Relaxed structures from a DFT study of Mg substituting for Al at the (112)[1-10] symmetric tilt grain boundary in θ-CuAl2

They can include metastable forms and reference structures, such as a clean host or a free molecule. Learned potentials proposed many of the starting structures, and made any amorphous part.

A periodic cell (Al91Cu46Mg), relaxed in r2SCAN with the first 26 atoms held:
138
Lattice="8.4873 4.8752 0 0 9.7504 0 0 0 24.1337" pbc="T T T"
Cu 2.206 10.492 0.028
Al 5.259 6.214 0.235
Cu 5.397 8.657 0.212
Al 5.373 11.349 0.301
Al 1.018 3.475 0.866
Al 1.043 8.431 1.056
Cu 7.33 7.245 1.544
Cu 3.241 7.186 1.645
Cu 7.439 12.091 1.563
Cu 3.236 2.311 1.651
Al 3.938 4.649 1.85
Al 6.684 4.675 1.794
Al 3.839 9.618 1.832
Al 6.823 9.653 1.849
Cu 1.075 7.252 22.241
Cu 5.279 7.357 22.188
Al 4.603 9.841 22.171
Cu 5.276 12.266 22.185
Cu 1.073 2.346 22.286
Al 7.438 8.477 22.813
Al 7.352 13.242 23.09
Al 3.236 3.047 23.456
Al 3.141 7.976 23.458
Al 8.261 5.855 23.911
Al 8.46 10.733 23.936
Cu 2.489 5.522 24.067
Al 1.09 1.107 2.404
Al 1.133 5.883 2.391
Al 5.325 7.292 3.086
Al 5.346 12.124 3.073
Cu 7.458 6.038 3.737
Al 2.428 3.533 3.827
Cu 3.234 6.002 3.813
Al 2.443 8.403 3.826
Al 8.259 8.425 3.774
Cu 3.224 10.892 3.832
Cu 7.493 10.928 3.792
Al 8.26 13.323 3.762
Al 5.355 4.728 4.452
Al 5.354 9.611 4.461
Al 1.101 1.214 5.215
Al 1.122 6.091 5.219
Cu 7.481 4.829 5.829
Al 6.717 7.274 5.846
Cu 7.48 9.714 5.849
Al 4.005 2.373 5.899
Cu 3.237 4.806 5.902
Al 4.002 7.247 5.897
Cu 3.235 9.686 5.899
Al 6.707 12.152 5.862
Al 1.121 3.567 6.516
Al 1.109 8.433 6.515
Al 5.367 4.883 7.269
Al 5.358 9.78 7.292
Al 8.298 6.103 7.882
Cu 7.504 8.523 7.908
Al 8.268 10.999 7.937
Cu 7.488 13.377 7.937
Cu 3.24 3.618 7.998
Al 2.459 6.062 7.992
Cu 3.234 8.475 7.98
Al 2.474 10.942 7.983
Al 5.372 7.235 8.56
Al 5.366 12.119 8.625
Al 1.122 3.713 9.331
Al 1.105 8.672 9.297
Al 6.75 4.948 9.847
Al 6.734 9.813 9.86
Cu 7.535 7.319 10.014
Al 3.948 9.688 10.034
Cu 3.214 2.361 10.109
Al 3.911 4.802 10.106
Cu 3.169 7.278 10.116
Cu 7.429 12.248 10.208
Al 1.045 6.103 10.751
Al 1.149 1.39 11.045
Mg 5.432 6.782 11.39
Al 5.246 11.643 11.368
Al 0.248 8.765 11.827
Al 8.389 8.689 11.86
Cu 6.317 4.128 12.122
Cu 5.932 9.297 12.123
Cu 3.075 5.966 12.272
Al 3.232 8.409 12.333
Al 3.111 3.296 12.363
Al 7.486 11.197 12.864
Al 7.417 6.149 13.307
Cu 1.028 2.535 13.62
Cu 1.151 7.384 13.623
Cu 5.235 12.314 13.723
Cu 5.248 7.494 13.785
Al 1.592 4.969 13.856
Al 4.652 5.039 13.894
Al 1.754 9.944 13.857
Al 4.456 10 14.005
Al 7.333 8.801 14.473
Al 7.394 13.447 14.501
Al 3.123 2.518 15.137
Al 3.157 7.341 15.174
Cu 1.028 8.586 15.825
Al 0.233 1.307 15.858
Cu 0.989 3.71 15.855
Cu 5.25 3.745 15.906
Al 0.238 6.199 15.855
Al 6.033 6.235 15.927
Cu 5.248 8.644 15.933
Al 6.058 11.111 15.924
Al 3.13 5.019 16.527
Al 3.121 9.912 16.553
Al 7.37 8.547 17.306
Al 7.379 13.407 17.3
Al 1.784 2.475 17.939
Cu 1.016 4.913 17.934
Al 1.772 7.35 17.933
Cu 1.004 9.786 17.921
Cu 5.25 4.943 17.981
Al 4.478 7.388 17.992
Cu 5.251 9.834 18.002
Al 4.481 12.262 17.981
Al 7.378 6.195 18.594
Al 7.385 11.066 18.607
Al 3.133 4.851 19.373
Al 3.125 9.734 19.371
Cu 1.001 1.236 20.016
Al 0.202 3.614 19.995
Cu 1.004 6.113 20.016
Al 0.214 8.499 20.005
Al 6.037 3.685 20.058
Cu 5.259 6.152 20.059
Al 6.03 8.57 20.076
Cu 5.258 11.018 20.081
Al 3.125 2.504 20.695
Al 3.13 7.391 20.687
Al 7.384 5.936 21.381
Al 7.396 10.924 21.406
Al 1.727 4.747 21.912
Al 1.755 9.656 21.924
Al 4.544 4.927 22.082

A periodic cell (Al91Cu46Mg), relaxed in r2SCAN with the first 26 atoms held:
138
Lattice="8.4873 4.8752 0 0 9.7504 0 0 0 24.1337" pbc="T T T"
Cu 2.206 10.492 0.028
Al 5.259 6.214 0.235
Cu 5.397 8.657 0.212
Al 5.373 11.349 0.301
Al 1.018 3.475 0.866
Al 1.043 8.431 1.056
Cu 7.33 7.245 1.544
Cu 3.241 7.186 1.645
Cu 7.439 12.091 1.563
Cu 3.236 2.311 1.651
Al 3.938 4.649 1.85
Al 6.684 4.675 1.794
Al 3.839 9.618 1.832
Al 6.823 9.653 1.849
Cu 1.075 7.252 22.241
Cu 5.279 7.357 22.188
Al 4.603 9.841 22.171
Cu 5.276 12.266 22.185
Cu 1.073 2.346 22.286
Al 7.438 8.477 22.813
Al 7.352 13.242 23.09
Al 3.236 3.047 23.456
Al 3.141 7.976 23.458
Al 8.261 5.855 23.911
Al 8.46 10.733 23.936
Cu 2.489 5.522 24.067
Al 1.084 1.109 2.406
Al 1.126 5.885 2.394
Al 5.322 7.291 3.086
Al 5.344 12.127 3.077
Cu 7.448 6.037 3.744
Al 2.422 3.531 3.82
Cu 3.226 6.001 3.81
Al 2.436 8.402 3.824
Al 8.25 8.425 3.786
Cu 3.22 10.892 3.832
Cu 7.488 10.927 3.798
Al 8.252 13.325 3.772
Al 5.348 4.731 4.464
Al 5.353 9.61 4.465
Al 1.094 1.215 5.21
Al 1.115 6.094 5.226
Cu 7.47 4.837 5.847
Al 4 2.37 5.889
Cu 3.227 4.804 5.896
Al 3.993 7.242 5.889
Al 6.708 7.279 5.864
Cu 3.231 9.68 5.894
Cu 7.472 9.717 5.867
Al 6.709 12.164 5.878
Al 1.106 3.56 6.519
Al 1.102 8.44 6.527
Al 5.357 4.901 7.296
Al 5.356 9.772 7.3
Al 8.293 6.145 7.89
Cu 7.5 8.526 7.946
Al 8.281 11.033 7.928
Cu 3.224 3.587 7.969
Al 2.469 6.063 7.992
Cu 3.237 8.467 7.971
Al 2.459 10.934 7.969
Cu 7.478 13.418 7.969
Al 5.375 7.232 8.626
Al 5.353 12.116 8.612
Al 1.135 3.74 9.338
Al 1.125 8.673 9.307
Al 6.764 9.898 9.843
Al 6.988 5.042 9.965
Al 3.97 9.701 9.985
Cu 3.179 2.303 10.111
Mg 4.031 4.736 10.129
Cu 3.235 7.306 10.131
Cu 7.458 7.448 10.164
Cu 7.431 12.281 10.229
Al 1.108 6.174 10.789
Al 1.11 1.404 11.05
Al 5.396 6.715 11.407
Al 5.234 11.603 11.385
Al 0.054 3.929 11.874
Al 0.267 8.77 11.864
Cu 6.027 9.144 12.025
Cu 6.303 4.136 12.097
Cu 3.13 6.058 12.341
Al 3.236 8.471 12.292
Al 3.089 3.222 12.396
Al 7.479 11.189 12.886
Al 7.439 6.192 13.185
Cu 1.164 7.39 13.631
Cu 1.026 2.553 13.651
Cu 5.253 7.464 13.721
Cu 5.263 12.322 13.728
Al 1.69 4.985 13.913
Al 4.67 5.006 13.873
Al 1.808 9.978 13.874
Al 4.55 10.001 13.931
Al 7.358 8.781 14.464
Al 7.407 13.501 14.482
Al 3.175 7.343 15.145
Al 3.145 2.52 15.15
Al 0.232 1.316 15.849
Cu 1.042 8.597 15.815
Cu 1 3.717 15.87
Cu 5.268 3.749 15.904
Al 0.244 6.208 15.853
Al 6.04 6.231 15.898
Cu 5.26 8.636 15.889
Al 6.068 11.107 15.905
Al 3.14 5.031 16.538
Al 3.14 9.909 16.529
Al 7.372 8.543 17.295
Al 7.395 13.412 17.291
Al 1.79 2.476 17.941
Cu 1.018 4.919 17.94
Al 1.781 7.354 17.932
Cu 1.016 9.791 17.913
Cu 5.261 4.943 17.976
Al 4.491 7.386 17.969
Cu 5.258 9.828 17.98
Al 4.491 12.259 17.972
Al 7.386 6.194 18.592
Al 7.388 11.067 18.601
Al 3.139 4.855 19.374
Al 3.132 9.731 19.36
Cu 1.008 1.235 20.014
Al 0.205 3.614 19.995
Cu 1.007 6.116 20.017
Al 0.22 8.501 19.999
Al 6.042 3.683 20.056
Cu 5.263 6.152 20.054
Al 6.03 8.568 20.068
Cu 5.262 11.014 20.073
Al 3.128 2.503 20.692
Al 3.134 7.394 20.687
Al 7.386 5.938 21.379
Al 7.397 10.927 21.403
Al 1.726 4.748 21.913
Al 1.758 9.657 21.924
Al 4.545 4.927 22.079

A periodic cell (Al91Cu46Mg), relaxed in r2SCAN with the first 26 atoms held:
138
Lattice="8.4873 4.8752 0 0 9.7504 0 0 0 24.1337" pbc="T T T"
Cu 2.206 10.492 0.028
Al 5.259 6.214 0.235
Cu 5.397 8.657 0.212
Al 5.373 11.349 0.301
Al 1.018 3.475 0.866
Al 1.043 8.431 1.056
Cu 7.33 7.245 1.544
Cu 3.241 7.186 1.645
Cu 7.439 12.091 1.563
Cu 3.236 2.311 1.651
Al 3.938 4.649 1.85
Al 6.684 4.675 1.794
Al 3.839 9.618 1.832
Al 6.823 9.653 1.849
Cu 1.075 7.252 22.241
Cu 5.279 7.357 22.188
Al 4.603 9.841 22.171
Cu 5.276 12.266 22.185
Cu 1.073 2.346 22.286
Al 7.438 8.477 22.813
Al 7.352 13.242 23.09
Al 3.236 3.047 23.456
Al 3.141 7.976 23.458
Al 8.261 5.855 23.911
Al 8.46 10.733 23.936
Cu 2.489 5.522 24.067
Al 1.087 1.11 2.407
Al 1.13 5.882 2.394
Al 5.322 7.295 3.088
Al 5.345 12.128 3.074
Cu 7.452 6.041 3.74
Al 2.423 3.536 3.827
Cu 3.23 6.004 3.815
Al 2.439 8.406 3.826
Al 8.253 8.427 3.784
Cu 3.221 10.896 3.834
Cu 7.489 10.929 3.795
Al 8.255 13.328 3.767
Al 5.349 4.733 4.458
Al 5.35 9.613 4.464
Al 1.095 1.228 5.217
Al 1.115 6.096 5.222
Cu 7.473 4.845 5.84
Al 3.993 2.381 5.902
Cu 3.227 4.811 5.908
Al 3.993 7.252 5.897
Al 6.711 7.279 5.858
Cu 3.227 9.694 5.901
Cu 7.469 9.717 5.863
Al 6.7 12.162 5.863
Al 1.103 3.568 6.531
Al 1.102 8.442 6.517
Al 5.356 4.907 7.283
Al 5.35 9.783 7.301
Al 8.271 6.131 7.924
Cu 7.484 8.518 7.941
Al 8.281 11.019 7.921
Cu 7.479 13.396 7.937
Cu 3.226 3.625 8.003
Al 2.454 6.071 7.995
Cu 3.224 8.484 7.98
Al 2.447 10.954 7.985
Al 5.353 7.242 8.61
Al 5.354 12.13 8.614
Al 1.089 3.72 9.335
Al 1.1 8.68 9.304
Al 6.717 4.975 9.838
Al 6.759 9.884 9.832
Al 3.943 9.703 10.004
Cu 3.208 2.369 10.114
Al 3.877 4.796 10.111
Cu 3.206 7.267 10.114
Cu 7.416 7.37 10.156
Cu 7.411 12.283 10.204
Al 1.052 6.162 10.795
Al 1.143 1.392 11.023
Al 5.345 6.671 11.381
Al 5.241 11.585 11.381
Al 0.206 8.793 11.825
Al 0.007 3.887 11.858
Cu 5.985 9.131 11.984
Cu 6.259 4.133 12.072
Cu 3.103 6 12.311
Al 3.22 8.435 12.281
Al 3.115 3.291 12.362
Al 7.44 11.149 12.92
Al 7.454 6.195 13.093
Cu 1.052 2.532 13.625
Cu 1.094 7.384 13.574
Cu 5.304 7.454 13.69
Cu 5.238 12.311 13.715
Al 1.624 4.971 13.881
Al 4.674 5.006 13.882
Al 1.788 9.933 13.874
Al 4.545 9.961 13.936
Al 7.37 8.748 14.464
Al 7.381 13.516 14.461
Al 3.138 2.479 15.123
Mg 3.158 7.305 15.143
Al 0.21 1.304 15.839
Al 0.255 6.209 15.844
Cu 0.978 8.61 15.816
Cu 0.995 3.691 15.86
Cu 5.263 3.727 15.899
Al 6.026 6.232 15.891
Cu 5.303 8.648 15.894
Al 6.079 11.097 15.898
Al 3.135 9.904 16.537
Al 3.13 4.867 16.617
Al 7.378 8.532 17.301
Al 7.381 13.406 17.288
Al 1.779 2.462 17.942
Cu 1.003 4.901 17.945
Al 1.776 7.348 17.922
Cu 1.008 9.788 17.917
Cu 5.265 4.926 17.982
Al 4.487 7.381 17.96
Cu 5.261 9.827 17.984
Al 4.489 12.247 17.976
Al 7.379 6.184 18.595
Al 7.39 11.062 18.601
Al 3.137 4.841 19.399
Al 3.13 9.737 19.361
Cu 1.002 1.229 20.019
Al 0.201 3.607 20
Cu 1.011 6.114 20.013
Al 0.222 8.496 19.997
Al 6.042 3.679 20.058
Cu 5.254 6.15 20.051
Al 6.027 8.563 20.066
Cu 5.263 11.011 20.076
Al 3.126 2.493 20.699
Al 3.132 7.394 20.679
Al 7.38 5.94 21.38
Al 7.399 10.927 21.401
Al 1.722 4.747 21.915
Al 1.755 9.655 21.926
Al 4.544 4.928 22.08

A periodic cell (Al91Cu46Mg), relaxed in r2SCAN with the first 26 atoms held:
138
Lattice="8.4873 4.8752 0 0 9.7504 0 0 0 24.1337" pbc="T T T"
Cu 2.206 10.492 0.028
Al 5.259 6.214 0.235
Cu 5.397 8.657 0.212
Al 5.373 11.349 0.301
Al 1.018 3.475 0.866
Al 1.043 8.431 1.056
Cu 7.33 7.245 1.544
Cu 3.241 7.186 1.645
Cu 7.439 12.091 1.563
Cu 3.236 2.311 1.651
Al 3.938 4.649 1.85
Al 6.684 4.675 1.794
Al 3.839 9.618 1.832
Al 6.823 9.653 1.849
Cu 1.075 7.252 22.241
Cu 5.279 7.357 22.188
Al 4.603 9.841 22.171
Cu 5.276 12.266 22.185
Cu 1.073 2.346 22.286
Al 7.438 8.477 22.813
Al 7.352 13.242 23.09
Al 3.236 3.047 23.456
Al 3.141 7.976 23.458
Al 8.261 5.855 23.911
Al 8.46 10.733 23.936
Cu 2.489 5.522 24.067
Al 1.087 1.107 2.406
Al 1.13 5.883 2.39
Al 5.324 7.292 3.085
Al 5.345 12.126 3.075
Cu 7.455 6.039 3.741
Al 2.423 3.531 3.822
Cu 3.231 6.005 3.811
Al 2.442 8.404 3.824
Al 8.254 8.425 3.783
Cu 3.222 10.891 3.83
Cu 7.493 10.927 3.796
Al 8.259 13.327 3.765
Al 5.356 4.735 4.455
Al 5.356 9.608 4.461
Al 1.101 1.221 5.218
Al 1.119 6.094 5.22
Cu 7.478 4.841 5.841
Al 4.006 2.374 5.882
Cu 3.235 4.807 5.892
Al 4.002 7.245 5.891
Al 6.717 7.275 5.864
Cu 3.237 9.687 5.897
Cu 7.479 9.709 5.862
Al 6.715 12.156 5.868
Al 1.11 3.566 6.531
Al 1.108 8.439 6.518
Al 5.363 4.907 7.282
Al 5.364 9.762 7.293
Al 8.269 6.125 7.931
Cu 7.5 8.515 7.948
Al 8.289 11.01 7.924
Cu 7.486 13.391 7.939
Cu 3.24 3.619 7.968
Al 2.465 6.063 7.987
Cu 3.235 8.466 7.97
Al 2.446 10.934 7.956
Al 5.36 7.234 8.62
Al 5.376 12.114 8.592
Al 1.108 8.63 9.305
Al 1.121 3.726 9.351
Al 6.737 4.968 9.85
Al 6.797 9.873 9.859
Cu 3.244 2.33 10.02
Al 3.974 9.697 9.979
Al 3.89 4.791 10.086
Cu 3.21 7.27 10.12
Cu 7.413 7.372 10.164
Cu 7.434 12.272 10.207
Al 1.069 6.138 10.822
Al 1.125 1.332 10.867
Al 5.335 6.66 11.386
Al 5.272 11.582 11.377
Al 0.193 8.791 11.845
Al 0.022 3.846 11.891
Cu 5.991 9.116 12.011
Cu 6.227 4.135 12.074
Mg 3.035 3.191 12.344
Cu 3.102 6.054 12.334
Al 3.206 8.471 12.283
Al 7.473 11.136 12.95
Al 7.415 6.197 13.107
Cu 1.137 7.409 13.609
Cu 0.95 2.549 13.738
Cu 5.21 7.449 13.706
Cu 5.292 12.304 13.744
Al 1.641 4.989 13.908
Al 4.621 4.994 13.896
Al 1.773 9.999 13.853
Al 4.524 10.005 13.922
Al 7.324 8.74 14.473
Al 7.394 13.519 14.471
Al 3.145 7.339 15.142
Al 3.13 2.505 15.181
Cu 1.025 8.601 15.81
Al 0.196 1.305 15.867
Cu 0.982 3.72 15.896
Cu 5.256 3.736 15.911
Al 0.242 6.21 15.861
Al 6.008 6.221 15.888
Cu 5.239 8.629 15.885
Al 6.063 11.093 15.904
Al 3.124 9.896 16.53
Al 3.128 5.032 16.55
Al 7.353 8.545 17.305
Al 7.386 13.411 17.29
Al 1.776 2.473 17.95
Al 1.771 7.356 17.933
Cu 1.007 9.787 17.919
Cu 1.005 4.919 17.952
Cu 5.253 4.939 17.979
Al 4.479 7.38 17.97
Cu 5.245 9.825 17.98
Al 4.48 12.255 17.976
Al 7.379 6.19 18.591
Al 7.377 11.067 18.604
Al 3.133 4.854 19.377
Al 3.124 9.729 19.359
Cu 1 1.233 20.019
Al 0.198 3.613 20.005
Cu 1.002 6.116 20.021
Al 0.215 8.499 20.001
Al 6.038 3.681 20.056
Cu 5.257 6.15 20.056
Al 6.024 8.566 20.064
Cu 5.256 11.011 20.074
Al 3.124 2.5 20.693
Al 3.131 7.392 20.687
Al 7.381 5.938 21.381
Al 7.393 10.928 21.405
Al 1.726 4.748 21.914
Al 1.756 9.656 21.925
Al 4.544 4.928 22.082

A slab (Al91Cu46Mg), relaxed in r2SCAN with the first 26 atoms held:
138
Lattice="8.4873 4.8752 0 0 9.7504 0 0 0 36.73" pbc="T T F"
Al 4.653 9.861 16.33
Cu 5.326 12.283 16.344
Cu 1.134 2.365 16.442
Cu 1.128 7.278 16.404
Cu 5.34 7.372 16.353
Al 7.498 8.501 16.944
Al 7.402 13.268 17.236
Al 3.289 3.054 17.622
Al 3.202 7.982 17.62
Al 0.022 5.878 18.091
Al 8.321 5.877 18.073
Cu 2.542 5.522 18.235
Cu 2.274 10.495 18.33
Al 5.314 6.227 18.544
Cu 5.461 8.673 18.502
Al 5.428 11.358 18.605
Al 1.071 3.484 19.176
Al 1.094 8.432 19.334
Cu 7.394 7.242 19.864
Cu 7.496 12.094 19.878
Cu 3.29 2.313 19.969
Cu 3.291 7.186 19.957
Al 6.75 4.679 20.083
Al 3.899 9.619 20.14
Al 6.899 9.654 20.135
Al 3.986 4.658 20.159
Al 3.205 8.315 6.543
Al 3.2 3.481 6.976
Cu 3.198 6.042 7.178
Al 7.555 6.231 7.543
Al 7.323 11.102 7.538
Al 1.128 4.962 7.659
Al 5.258 4.968 7.692
Cu 1.133 7.436 7.792
Cu 5.269 7.443 7.806
Cu 1.137 2.539 7.921
Cu 5.264 12.294 7.931
Al 1.75 9.945 7.956
Al 4.641 9.949 7.977
Al 7.39 8.648 8.604
Al 7.491 13.519 8.595
Al 3.203 7.392 9.349
Al 3.204 2.4 9.471
Cu 1.093 3.789 10.005
Cu 5.312 3.795 10.025
Al 0.333 6.221 10.022
Al 6.064 6.237 10.046
Cu 1.068 8.615 10.01
Cu 5.325 8.626 10.041
Al 0.315 1.347 10.063
Al 6.085 11.109 10.081
Al 3.201 5.056 10.682
Al 3.194 9.832 10.71
Al 7.44 8.579 11.436
Al 7.438 13.452 11.435
Al 1.838 2.514 12.097
Cu 1.075 4.947 12.102
Cu 5.318 4.962 12.131
Al 1.841 7.389 12.088
Al 4.541 7.404 12.113
Cu 1.065 9.821 12.106
Cu 5.322 9.841 12.146
Al 4.558 12.284 12.12
Al 7.44 6.228 12.746
Al 7.44 11.099 12.753
Al 3.196 4.883 13.523
Al 3.191 9.728 13.519
Cu 1.066 1.268 14.182
Al 0.256 3.646 14.151
Al 6.098 3.705 14.21
Cu 1.059 6.145 14.175
Cu 5.324 6.172 14.213
Al 0.271 8.527 14.165
Al 6.087 8.587 14.226
Cu 5.315 11.037 14.229
Al 3.189 2.526 14.85
Al 3.193 7.405 14.862
Al 7.442 5.953 15.543
Al 7.452 10.951 15.559
Al 1.781 4.774 16.07
Al 1.818 9.681 16.084
Al 4.6 4.947 16.242
Al 1.143 1.106 20.707
Al 1.184 5.895 20.695
Al 5.376 7.297 21.398
Al 5.403 12.123 21.385
Cu 7.508 6.04 22.041
Al 2.465 3.542 22.137
Cu 3.276 6.017 22.14
Al 2.489 8.418 22.135
Al 8.303 8.426 22.09
Cu 7.55 10.93 22.096
Al 8.311 13.328 22.068
Cu 3.271 10.904 22.151
Al 5.391 4.733 22.734
Al 5.4 9.612 22.762
Al 1.139 1.232 23.539
Al 1.155 6.112 23.549
Cu 7.521 4.843 24.128
Al 6.731 12.145 24.147
Cu 3.239 4.817 24.224
Al 4.015 7.273 24.249
Al 6.747 7.265 24.159
Cu 3.258 9.697 24.213
Cu 7.53 9.706 24.162
Al 4.006 2.398 24.25
Al 1.15 3.56 24.902
Al 1.153 8.466 24.9
Al 5.358 4.919 25.484
Al 5.372 9.808 25.537
Al 8.347 6.096 26.242
Cu 7.512 8.466 26.235
Al 8.344 11.002 26.22
Cu 7.503 13.348 26.192
Cu 3.247 8.524 26.345
Al 2.542 10.972 26.345
Cu 3.235 3.637 26.363
Al 2.531 6.104 26.354
Al 5.314 7.306 27
Al 5.32 12.148 27.021
Al 1.065 3.615 27.77
Al 6.459 4.971 27.849
Al 1.049 8.566 27.758
Al 6.603 9.881 27.938
Cu 7.365 7.268 28.476
Cu 7.375 12.276 28.534
Cu 3.275 2.395 28.602
Al 3.468 4.835 28.61
Cu 3.271 7.272 28.573
Al 3.451 9.712 28.593
Al 1.009 6.11 28.847
Al 1.039 1.229 29.005
Cu 5.376 3.721 29.645
Cu 5.351 8.591 29.569
Al 5.372 6.241 29.948
Al 5.352 11.084 29.942
Al 7.661 4.602 30.186
Mg 7.803 9.124 30.355

A slab (Al91Cu46Mg), relaxed in r2SCAN with the first 26 atoms held:
138
Lattice="8.4873 4.8752 0 0 9.7504 0 0 0 36.73" pbc="T T F"
Al 4.653 9.861 16.33
Cu 5.326 12.283 16.344
Cu 1.134 2.365 16.442
Cu 1.128 7.278 16.404
Cu 5.34 7.372 16.353
Al 7.498 8.501 16.944
Al 7.402 13.268 17.236
Al 3.289 3.054 17.622
Al 3.202 7.982 17.62
Al 0.022 5.878 18.091
Al 8.321 5.877 18.073
Cu 2.542 5.522 18.235
Cu 2.274 10.495 18.33
Al 5.314 6.227 18.544
Cu 5.461 8.673 18.502
Al 5.428 11.358 18.605
Al 1.071 3.484 19.176
Al 1.094 8.432 19.334
Cu 7.394 7.242 19.864
Cu 7.496 12.094 19.878
Cu 3.29 2.313 19.969
Cu 3.291 7.186 19.957
Al 6.75 4.679 20.083
Al 3.899 9.619 20.14
Al 6.899 9.654 20.135
Al 3.986 4.658 20.159
Al 3.201 8.36 6.517
Mg 3.196 3.237 6.651
Cu 3.195 6.081 7.102
Al 7.368 11.098 7.546
Al 7.5 6.224 7.553
Al 1.189 4.932 7.675
Al 5.187 4.936 7.708
Cu 1.143 7.44 7.781
Cu 5.249 7.447 7.796
Cu 1.057 2.529 7.966
Al 1.756 9.978 7.952
Al 4.629 9.98 7.973
Cu 5.331 12.282 7.978
Al 7.385 8.656 8.595
Al 7.487 13.526 8.588
Al 3.198 7.394 9.323
Al 3.198 2.439 9.416
Cu 1.096 3.787 10.02
Cu 5.301 3.792 10.041
Al 0.362 6.221 10.019
Al 6.028 6.235 10.043
Cu 1.071 8.623 9.998
Cu 5.317 8.633 10.031
Al 0.283 1.345 10.079
Al 6.111 11.106 10.097
Al 3.198 5.055 10.684
Al 3.191 9.862 10.694
Al 7.434 8.585 11.434
Al 7.439 13.458 11.431
Al 1.837 2.508 12.095
Cu 1.073 4.947 12.111
Cu 5.314 4.962 12.139
Al 1.844 7.391 12.084
Al 4.534 7.406 12.111
Cu 1.065 9.819 12.103
Cu 5.318 9.839 12.146
Al 4.555 12.28 12.121
Al 7.44 6.229 12.748
Al 7.438 11.103 12.754
Al 3.194 4.888 13.527
Al 3.189 9.726 13.513
Cu 1.067 1.266 14.182
Al 0.256 3.643 14.155
Al 6.098 3.704 14.214
Cu 1.058 6.146 14.177
Cu 5.323 6.173 14.214
Al 0.271 8.529 14.161
Al 6.085 8.588 14.225
Cu 5.312 11.036 14.231
Al 3.187 2.525 14.848
Al 3.192 7.407 14.864
Al 7.442 5.952 15.543
Al 7.45 10.952 15.56
Al 1.78 4.775 16.072
Al 1.817 9.68 16.085
Al 4.598 4.948 16.244
Al 1.144 1.102 20.707
Al 1.186 5.896 20.693
Al 5.376 7.289 21.394
Al 5.403 12.125 21.386
Cu 7.51 6.038 22.042
Al 2.466 3.541 22.136
Cu 3.276 6.015 22.137
Al 2.488 8.416 22.136
Al 8.302 8.424 22.087
Cu 7.551 10.93 22.091
Al 8.313 13.327 22.069
Cu 3.271 10.902 22.159
Al 5.394 4.734 22.74
Al 5.398 9.606 22.74
Al 1.136 1.229 23.54
Al 1.154 6.109 23.552
Cu 7.524 4.835 24.132
Cu 7.527 9.706 24.15
Cu 3.244 4.811 24.217
Al 6.741 7.262 24.15
Cu 3.245 9.69 24.222
Al 6.743 12.141 24.151
Al 4.004 2.394 24.256
Al 4.002 7.267 24.251
Al 1.146 3.57 24.909
Al 1.147 8.45 24.907
Al 5.36 4.919 25.488
Al 5.361 9.793 25.486
Al 8.349 6.105 26.235
Cu 7.502 8.461 26.219
Al 8.346 10.98 26.245
Cu 7.504 13.34 26.21
Cu 3.229 3.637 26.36
Al 2.528 6.094 26.351
Cu 3.234 8.514 26.36
Al 2.532 10.967 26.356
Al 5.309 7.291 26.992
Al 5.31 12.172 26.99
Al 1.041 3.643 27.783
Al 6.48 5.002 27.849
Al 1.041 8.517 27.777
Al 6.467 9.877 27.85
Cu 7.357 7.355 28.541
Cu 7.357 12.227 28.537
Cu 3.26 2.387 28.595
Al 3.436 4.827 28.609
Cu 3.258 7.263 28.592
Al 3.43 9.701 28.62
Al 1.006 1.217 28.953
Al 1.009 6.095 28.955
Cu 5.365 3.725 29.608
Cu 5.363 8.6 29.613
Al 5.341 6.229 29.932
Al 5.338 11.105 29.939
Al 7.641 4.581 30.192
Al 7.636 9.474 30.192
